Relaxed structures: P-6m2 MoC(10-10) on Fm-3m Al(100)

5 cells of MoC(10-10) on 5 of Al(100), with [2-42-3] along [01-3]; the film is strained by −0.2% and −3.3% in the plane and +1.0% along its normal. The learned potential PET-MAD placed the film on the substrate, for up to three pairs of terminations. DFT then relaxed up to 6 Å on each side of the interface, with the rest of the substrate held and the rest of the film rigid, and the same atoms of each slab alone.

The interface (30 Al, 25 C and 25 Mo atoms), relaxed in r2SCAN+rVV10:
80
Lattice="2.8127 5.6254 0 -5.6254 2.8127 0 0 0 35.84" pbc="T T F"
Al -1.409 1.403 6.663
Al -4.221 4.216 6.663
Al -1.409 4.216 6.663
Al 1.404 4.216 6.663
Al -1.409 7.028 6.663
Al -2.815 2.811 8.692
Al -0.002 2.811 8.692
Al -2.815 5.624 8.692
Al -0.003 5.624 8.692
Al 2.81 5.624 8.692
Al -1.407 1.406 10.706
Al -4.219 4.219 10.706
Al -1.407 4.219 10.706
Al 1.406 4.219 10.706
Al -1.407 7.031 10.706
Al -5.615 2.83 12.684
Al -2.795 2.804 12.686
Al 0.001 2.813 12.725
Al -2.828 5.634 12.686
Al -0.008 5.608 12.684
Al -1.403 7.032 14.635
Al -1.394 1.361 14.656
Al -4.169 4.228 14.656
Al -1.451 4.211 14.655
Al 1.399 4.265 14.657
Al 0.003 2.813 16.512
Al -2.812 2.67 16.65
Al -5.479 2.807 16.648
Al -0.138 5.632 16.648
Al -2.805 5.77 16.65
C -2.264 1.161 18.229
C -3.969 3.359 18.223
C -1.645 5.08 18.222
C -3.349 7.278 18.229
C 0.006 2.813 18.44
Mo -0.286 0.843 19.111
Mo -1.96 3.103 19.105
Mo 0.298 4.783 19.11
Mo -3.654 5.336 19.105
Mo -1.4 7.032 19.107
C -1.125 1.97 20.796
C -5.058 2.531 20.779
C 1.137 3.656 20.796
C -2.807 4.22 20.78
C -0.555 5.908 20.779
Mo -3.089 2.252 21.641
Mo -0.837 3.941 21.643
Mo -4.776 4.499 21.643
Mo 1.413 5.626 21.643
Mo -2.524 6.188 21.641
C -2.243 1.125 23.32
C 0.007 2.813 23.32
C -3.931 3.375 23.32
C -1.681 5.063 23.32
C -3.368 7.313 23.32
Mo -0.277 0.845 24.18
Mo -1.964 3.095 24.18
Mo 0.286 4.783 24.18
Mo -3.652 5.346 24.18
Mo -1.402 7.033 24.18
C -1.121 1.97 25.864
C -5.059 2.532 25.864
C 1.129 3.657 25.864
C -2.808 4.22 25.864
C -0.558 5.907 25.864
Mo -3.09 2.252 26.724
Mo -0.84 3.94 26.724
Mo -4.778 4.503 26.724
Mo 1.41 5.628 26.724
Mo -2.528 6.19 26.724
C -2.248 1.125 28.439
C 0.002 2.812 28.439
C -3.936 3.375 28.439
C -1.685 5.063 28.439
C -3.373 7.313 28.439
Mo -0.279 0.845 29.183
Mo -1.967 3.095 29.183
Mo 0.283 4.783 29.183
Mo -3.654 5.345 29.183
Mo -1.404 7.033 29.183

The strained slab of P-6m2 MoC(10-10) alone (25 C and 25 Mo atoms), relaxed in r2SCAN+rVV10:
50
Lattice="2.8127 5.6254 0 -5.6254 2.8127 0 0 0 24" pbc="T T F"
C -2.243 1.125 6.596
C 0.007 2.813 6.596
C -3.93 3.375 6.596
C -1.68 5.063 6.596
C -3.368 7.313 6.596
Mo -0.274 0.844 7.222
Mo -1.962 3.095 7.222
Mo 0.288 4.782 7.222
Mo -3.649 5.345 7.222
Mo -1.399 7.032 7.222
C -1.118 1.969 8.939
C -5.055 2.531 8.939
C 1.133 3.656 8.939
C -2.805 4.219 8.939
C -0.555 5.906 8.939
Mo -3.087 2.251 9.783
Mo -0.837 3.938 9.783
Mo -4.774 4.501 9.783
Mo 1.414 5.626 9.783
Mo -2.524 6.188 9.783
C -2.242 1.125 11.462
C 0.008 2.813 11.462
C -3.929 3.375 11.462
C -1.679 5.063 11.462
C -3.367 7.313 11.462
Mo -0.276 0.845 12.323
Mo -1.963 3.095 12.323
Mo 0.287 4.783 12.323
Mo -3.651 5.345 12.323
Mo -1.401 7.033 12.323
C -1.119 1.969 14.007
C -5.057 2.532 14.007
C 1.131 3.657 14.007
C -2.807 4.22 14.007
C -0.557 5.907 14.007
Mo -3.089 2.252 14.867
Mo -0.839 3.94 14.867
Mo -4.777 4.502 14.867
Mo 1.411 5.627 14.867
Mo -2.527 6.19 14.867
C -2.247 1.125 16.581
C 0.003 2.812 16.581
C -3.935 3.375 16.581
C -1.684 5.062 16.581
C -3.372 7.313 16.581
Mo -0.278 0.845 17.326
Mo -1.966 3.095 17.326
Mo 0.285 4.783 17.326
Mo -3.653 5.345 17.326
Mo -1.403 7.033 17.326
